Relaxed structures: amorphous Ni43Co40B17

A learned potential made each cell by melting and quenching, and DFT then relaxed it at 0 K.

A cell of the glass, with its volume free (B17Co39Ni42), relaxed in r2SCAN:
98
Lattice="9.9034 0 0 0 9.9034 0 0 0 9.9034" pbc="T T T"
B 9.012 7.541 0.068
Co 5.366 8.94 0.112
Co 1.091 7.808 0.221
Ni 1.001 0.96 0.53
Ni 1.652 5.294 0.51
Ni 2.956 9.624 0.47
Ni 2.673 2.853 0.604
B 8.309 4.487 0.643
Co 5.359 6.541 0.624
Co 7.439 2.646 0.781
Ni 0.117 3.272 0.969
Ni 7.69 6.442 1.182
Ni 8.493 8.912 1.398
B 4.61 0.317 1.548
Co 3.773 4.881 1.485
Co 6.545 0.6 1.617
Co 6.322 4.517 1.813
Co 4.951 2.493 1.855
Co 9.836 6.805 1.976
Co 2.426 6.828 2.136
Co 4.107 8.267 2.106
Ni 9.088 1.236 2.192
B 1.294 2.048 2.155
Ni 1.167 9.03 2.244
Ni 6.443 8.179 2.378
Ni 3.03 0.984 2.485
Ni 8.547 4.379 2.591
Ni 1.129 4.984 2.785
Ni 2.794 3.275 3.031
Co 5.127 6.152 3.103
B 4.796 4.089 3.188
Ni 7.054 2.226 3.304
B 7.441 0.147 3.368
B 3.15 5.226 3.427
Ni 7.85 6.581 3.541
Ni 5.077 0.039 3.582
Ni 0.354 3.009 3.68
Ni 9.08 8.881 3.665
Ni 1.164 0.874 3.948
Ni 0.949 7.173 4.003
B 5.055 7.971 4.037
Co 2.745 8.943 4.089
Ni 4.728 2.315 4.249
B 8.493 3.333 4.402
Ni 6.623 4.42 4.37
B 3.283 0.931 4.547
Co 3.376 6.844 4.594
Co 8.806 1.144 4.742
Co 9.369 5.128 4.702
Ni 6.925 8.495 4.713
B 0.749 9.039 4.912
Co 4.216 4.511 5.115
Co 1.78 5.117 5.073
B 7.349 2.514 5.341
Ni 2.419 2.683 5.277
Co 6.424 0.756 5.391
B 7.596 5.927 5.41
Ni 5.692 6.55 5.535
Ni 8.996 7.399 5.606
Co 4.534 8.766 5.936
Ni 1.97 0.347 6.174
Ni 0.155 3.065 6.166
Ni 1.573 7.657 6.209
Co 5.697 2.884 6.317
Ni 4.077 1.269 6.407
Co 7.809 4.134 6.56
Co 9.63 9.591 6.629
B 1.941 4.236 6.79
Co 3.409 5.935 6.77
Co 9.899 5.382 6.965
Ni 7.469 8.859 7.03
Ni 8.071 1.584 7.053
B 1.887 2.381 7.091
Co 7.48 6.409 7.337
Ni 5.52 4.927 7.372
B 3.133 7.79 7.448
Co 5.884 0.476 7.6
Ni 3.644 3.375 7.55
Co 5.233 7.302 7.948
Ni 9.497 7.559 7.947
Co 0.34 1.467 8.057
Co 3.945 9.432 8.188
Co 1.657 6.358 8.28
Co 1.611 9.066 8.264
Co 6.483 2.755 8.404
Co 2.64 1.381 8.617
Ni 1.308 3.738 8.57
Ni 8.796 3.375 8.706
Co 3.583 5.234 9.025
Co 6.913 5.136 9.236
Ni 7.268 7.915 9.223
Ni 9.339 9.507 9.182
Ni 7.338 0.618 9.354
Ni 9.42 5.654 9.445
Co 4.841 1.396 9.619
Co 3.402 7.452 9.63
Co 5.088 3.756 9.797
B 9.098 1.627 9.885

A cell of the glass, with its volume free (B17Co41Ni44), relaxed in r2SCAN:
102
Lattice="10.0573 0 0 0 10.0573 0 0 0 10.0573" pbc="T T T"
Ni 3.645 0.807 0.046
Co 9.499 9.959 0.041
Co 9.395 3.736 0.182
Co 7.684 1.729 0.34
B 9.805 1.823 0.441
B 3.749 5.197 0.393
B 2.056 2.917 0.597
Co 8.089 5.926 0.679
Co 2.387 6.684 0.815
Ni 1.475 1.026 0.972
B 6.814 7.703 1.044
Ni 5.29 9.187 0.992
Ni 4.786 6.78 1.144
Co 7.015 3.847 1.189
Co 5.48 1.726 1.333
Ni 0.312 5.581 1.447
Ni 7.597 9.57 1.486
Co 9.483 7.911 1.568
B 8.922 2.588 1.794
B 3.483 8.14 1.79
Co 1.592 8.907 1.781
Ni 4.841 4.207 1.878
Ni 2.49 4.601 1.962
Ni 3.205 2.291 2.165
Ni 0.78 2.976 2.175
Ni 9.528 0.726 2.348
Ni 6.611 6.095 2.397
Co 3.638 0.014 2.552
Ni 8.704 4.358 2.591
Co 7.325 2.043 2.784
Co 1.57 6.749 3.002
Ni 5.944 0.114 3.193
Co 5.026 8.025 3.308
Co 7.544 8.1 3.287
Ni 9.225 6.506 3.437
Co 4.015 5.904 3.456
Co 1.611 0.862 3.575
Co 5.071 2.324 3.705
Ni 0.111 8.757 3.719
Co 6.408 4.251 3.782
Co 0.804 4.757 3.786
Co 2.677 8.392 3.971
B 3.317 1.574 4.228
Ni 9.422 2.453 4.152
Ni 8.017 0.32 4.314
Co 2.812 3.551 4.27
B 9.963 0.514 4.509
Co 6.159 6.369 4.731
Ni 8.645 4.643 4.824
Ni 4.18 10.019 5.044
B 6.112 0.721 5.146
Co 7.058 2.511 5.094
Co 6.437 8.724 5.211
Co 2.546 5.72 5.268
Ni 0.655 7.1 5.386
Co 4.66 4.603 5.464
Ni 8.25 6.979 5.567
Co 4.157 7.572 5.665
Co 1.602 9.545 5.669
Ni 0.864 3.694 5.787
Co 9.245 9.195 5.97
Ni 2.455 1.766 6.062
Ni 4.891 2.022 6.201
Ni 0.131 1.406 6.253
Co 6.905 4.696 6.362
Co 8.666 3.051 6.598
Ni 7.423 0.75 6.809
Co 9.219 5.299 6.952
B 6.658 2.67 7.13
Co 5.607 6.486 7.114
Co 5.4 9.424 7.148
Ni 2.907 3.885 7.155
Ni 1.393 5.66 7.296
Ni 2.261 7.891 7.357
Ni 7.457 8.273 7.354
Co 9.796 7.625 7.561
Co 3.306 0.113 7.669
Co 5.198 3.974 7.785
B 4.194 7.989 7.826
B 3.645 2.184 7.865
Co 0.744 9.875 7.858
Ni 0.335 3.615 8.097
B 8.791 9.614 8.092
Co 7.571 6.085 8.346
Ni 9.143 1.609 8.483
Ni 5.493 1.598 8.571
Ni 3.699 6.121 8.595
Ni 7.539 3.638 8.689
Ni 1.869 1.962 8.767
B 1.778 6.625 8.935
B 4.957 9.68 9.122
Ni 7.027 9.906 9.148
Ni 9.916 5.925 9.202
Co 5.84 7.698 9.155
B 1.935 9.957 9.443
Ni 1.906 4.612 9.595
Ni 8.337 7.962 9.589
Ni 0.897 8.188 9.631
Ni 3.334 8.483 9.638
Co 5.766 5.183 9.699
B 5.912 3.094 9.798
Ni 3.895 3.237 9.766

A cell of the glass, with its volume free (B17Co39Ni42), relaxed in r2SCAN:
98
Lattice="9.898 0 0 0 9.898 0 0 0 9.898" pbc="T T T"
Ni 5.045 8.991 0.092
Co 2.226 9.071 0.136
Ni 4.924 1.568 0.195
Co 2.505 1.531 0.375
Ni 3.046 5.529 0.365
Ni 0.513 5.066 0.494
B 1.505 6.944 0.782
Ni 0.362 0.583 0.925
Ni 6.728 2.896 1.102
Co 6.991 7.672 1.076
Ni 6.69 0.3 1.297
Co 4.24 3.649 1.294
Ni 5.276 6.053 1.402
Co 3.426 7.565 1.443
Ni 7.575 5.195 1.528
B 8.446 1.09 1.767
Co 9.365 6.816 1.795
Co 8.736 8.96 1.844
B 3.653 1.867 1.948
Ni 9.333 2.841 1.934
Co 1.937 3.826 1.932
Ni 3.372 9.83 2.155
Co 1.247 8.624 2.28
Co 5.367 8.53 2.557
Ni 1.655 1.668 2.693
Ni 1.682 6.243 2.675
Ni 5.906 4.103 3
Ni 5.184 1.174 3.057
Co 3.805 5.305 3.103
Ni 7.397 1.942 3.177
Ni 9.476 4.882 3.184
B 5.298 6.649 3.395
Ni 7.306 7.123 3.359
Co 9.64 0.621 3.475
Co 3.526 2.98 3.624
B 7.507 5.25 3.556
Ni 7.37 9.531 3.645
Co 3.448 7.723 3.788
B 9.829 2.918 3.911
Ni 9.469 8.124 4.07
B 4.434 9.525 4.203
Ni 1.62 4.384 4.265
B 0.549 6.244 4.329
Ni 2.114 9.762 4.271
Co 7.884 3.678 4.571
Co 5.75 2.735 4.895
B 4.369 4.244 4.88
Co 5.747 8.003 4.973
Co 1.277 1.939 5.096
Co 5.966 5.531 5.057
Ni 3.798 1.297 5.235
Ni 8.65 6.04 5.243
Co 8.501 1.512 5.306
Co 1.556 7.739 5.309
Ni 6.09 0.456 5.388
Ni 3.319 5.863 5.379
Co 7.886 8.707 5.828
Ni 9.832 3.753 5.865
Co 0.201 9.788 5.971
Co 3.682 8.846 6.065
Co 2.694 3.547 6.202
B 2.259 0.387 6.313
Co 1.099 5.75 6.345
B 6.919 2.357 6.515
Co 4.951 3.776 6.815
Ni 7.371 4.289 6.758
Co 4.829 6.911 6.798
B 3.337 1.799 7.049
B 2.718 7.095 6.972
Co 7.25 6.872 7.115
Co 7.64 0.633 7.354
Ni 5.247 1.404 7.38
Ni 9.476 7.723 7.362
B 5.815 5.373 7.513
Co 5.728 8.91 7.532
Ni 1.471 1.686 7.635
Ni 1.728 8.77 7.595
Co 9.029 2.538 7.653
Co 9.208 5.301 7.742
Co 3.388 5.295 7.861
Ni 1.274 4.078 8.07
Ni 3.492 0.241 8.362
Ni 9.739 0.173 8.4
Ni 6.669 2.742 8.55
Ni 3.555 2.943 8.637
B 7.154 5.152 8.636
Co 1.327 6.527 8.63
Ni 3.568 7.581 8.766
Ni 7.648 8.812 9.033
B 6.355 0.599 9.076
Co 5.888 6.89 9.053
Ni 5.331 4.538 9.335
Co 8.412 6.514 9.483
Co 8.446 3.923 9.586
Ni 8.226 1.387 9.718
Ni 0.516 2.611 9.701
B 2.191 3.741 9.82
Co 0.106 8.22 9.811

A cell of the glass, with its volume free (B17Co41Ni44), relaxed in r2SCAN:
102
Lattice="10.0433 0 0 0 10.0433 0 0 0 10.0433" pbc="T T T"
Co 3.688 8.186 0.047
Ni 7.718 3.558 0.059
Co 5.743 9.776 0.069
Ni 5.175 4.068 0.157
B 7.546 8.939 0.456
Ni 1.744 6.124 0.593
B 3.027 4.528 0.795
B 9.709 6.595 0.765
Co 1.641 9.432 0.852
Co 9.666 2.32 1.202
Ni 6.036 7.724 1.232
Ni 9.344 8.523 1.284
Co 6.05 1.973 1.373
Ni 3.458 2.698 1.409
Ni 9.279 4.846 1.352
Co 6.771 5.341 1.463
Co 4.234 6.121 1.493
Ni 3.921 0.232 1.61
Ni 8.074 0.513 1.582
B 0.03 0.37 1.697
Ni 2.541 7.837 2.116
Ni 1.348 3.741 2.176
Co 1.753 1.335 2.392
Co 7.649 3.389 2.458
Ni 0.511 6.81 2.569
Co 8.08 6.944 2.6
Ni 6.091 9.711 2.612
Co 4.938 4.124 2.69
B 5.751 6.484 2.826
B 9.569 3.422 2.941
Ni 2.616 5.44 3.06
Co 4.47 8.133 3.116
Ni 0.819 9.253 3.196
Co 9.646 1.464 3.541
Ni 4.909 1.68 3.485
Co 8.344 9.203 3.617
Ni 7.307 1.378 3.698
Co 9.152 5.239 3.749
Ni 2.895 2.99 3.807
Co 6.739 5.137 3.903
Co 3.17 9.952 3.887
B 6.33 3.145 3.981
Ni 6.503 7.754 4.228
B 0.972 5.904 4.271
Co 4.561 6.134 4.539
Ni 2.235 7.575 4.47
Co 0.744 3.615 4.57
Ni 9.807 7.57 4.792
Co 8.358 3.326 4.933
Ni 1.663 1.366 4.963
Co 4.584 3.744 5.078
Ni 6.137 9.997 5.154
Ni 9.947 9.892 5.311
Co 2.389 5.221 5.455
Co 7.911 6.274 5.5
Co 4.389 8.548 5.529
B 9.825 1.906 5.554
Ni 6.34 2.207 5.708
Co 4.046 1.247 5.755
Co 10.039 5.493 6.04
B 3.315 6.874 5.956
Ni 7.871 8.659 6.03
Co 6.417 4.588 6.201
Co 2.293 9.455 6.203
Ni 2.474 3.158 6.46
Co 5.901 6.947 6.537
Ni 8.449 1.06 6.816
Ni 1.327 7.283 6.845
Ni 9.965 3.382 6.888
Co 4.189 5.216 7.013
B 6.07 8.985 6.982
B 8.343 4.85 7.058
Co 0.77 1.095 7.346
Co 9.786 9.021 7.414
Ni 4.978 3.018 7.518
Ni 6.147 0.879 7.641
Co 7.536 3.087 7.64
Co 8.613 6.942 7.577
Co 3.576 7.552 7.691
Co 2.997 1.333 7.818
Ni 1.677 5.177 7.938
Co 4.363 9.586 8.022
B 1.403 2.955 8.232
Ni 7.625 9.087 8.442
Ni 6.674 5.284 8.488
Co 1.878 9.219 8.53
Ni 9.313 5.061 8.839
Ni 5.766 7.641 8.777
Ni 9.537 2.402 8.925
Ni 3.151 3.551 8.948
B 2.113 7.062 8.896
B 6.208 2.725 9.116
Co 3.807 5.862 9.244
Co 0.231 7.581 9.21
Co 9.731 0.079 9.531
Ni 7.558 1.243 9.471
Ni 4.549 1.68 9.558
B 3.261 0.153 9.748
Ni 1.715 1.563 9.855
Ni 1.052 3.926 9.962
B 5.681 6.123 10.027
Ni 7.923 6.958 9.977
